Relaxed point defects in PbCdTl2Rb4Hg8S16 (F222)

Each is one defect in a periodic cell, named by the atoms that it adds and removes. Nearby atoms may have rearranged, and its site needn't be the most stable one. Unless it was free, the lattice is the bulk crystal's, which may come from another functional.

One interstitial Ag atom (AgCd2Hg16Pb2Rb8S32Tl4, net moment 1 μB), relaxed in r2SCAN with the lattice free:
65
Lattice="8.0006 -0.0068 8.7901 -8.0349 -0.0348 8.8197 -0.0568 -13.6167 17.64" pbc="T T T"
Rb -0.018 -0.067 4.466
S 2.593 -1.844 5.92
Hg -3.953 -0.077 6.039
Hg -0.028 -3.354 7.146
S -1.531 -1.562 7.214
Rb 3.944 -3.415 8.827
Cd -0.306 -0.121 8.843
Pb 7.97 -0.013 8.778
S -6.694 -1.563 10.301
S 1.36 -1.486 10.281
S -1.479 -5.22 10.407
Hg -0.035 -3.36 10.428
S -2.665 -1.872 11.632
S 2.591 -4.989 11.688
S 5.425 -1.989 11.708
Hg 3.96 -0.169 11.704
Rb -0.114 -0.082 13.127
Rb -0.02 -6.774 13.217
Tl 3.975 -3.486 13.243
Tl -4.052 -3.376 13.185
S 2.517 -8.767 14.711
S 5.361 -5.027 14.741
S -2.579 -4.845 14.683
S 2.556 -1.902 14.689
Hg 3.85 -6.826 14.84
Hg -3.965 -6.745 14.784
Hg -0.056 -10.193 15.985
S -1.373 -8.274 15.965
S -6.586 -5.217 15.987
Hg 0.018 -3.46 15.997
S 1.429 -5.307 16.084
S -1.443 -1.568 16.108
Rb -3.833 -9.846 17.449
Pb -8.049 -6.815 17.598
Cd -0.004 -6.823 17.579
Rb 3.976 -3.451 17.561
Rb 3.932 -10.173 17.658
S -1.468 -12.076 19.095
S 1.396 -8.327 19.111
S -1.498 -5.366 19.072
Hg 0.024 -10.205 19.194
S -6.68 -8.481 19.229
Hg -0.116 -3.494 19.174
Hg -3.962 -6.844 20.429
Hg 3.853 -6.77 20.372
S -2.591 -8.768 20.484
S 5.319 -8.614 20.481
S 2.481 -4.859 20.476
S 2.465 -11.716 20.59
Rb -0.042 -6.811 21.936
Tl 3.936 -10.147 22.001
Tl -3.896 -10.178 22.131
S 5.347 -11.694 23.508
S 2.561 -8.591 23.514
Hg 3.894 -13.543 23.608
S -2.61 -11.796 23.616
Hg -0.032 -10.284 24.838
S -1.495 -8.453 24.781
S -6.705 -12.166 24.963
S 1.354 -12.189 25.001
Ag 1.952 -12.062 27.315
S -1.661 -12.115 27.963
Hg -0.294 -10.211 28.08
Hg -4.071 -13.562 29.246
S 2.518 -11.889 29.619
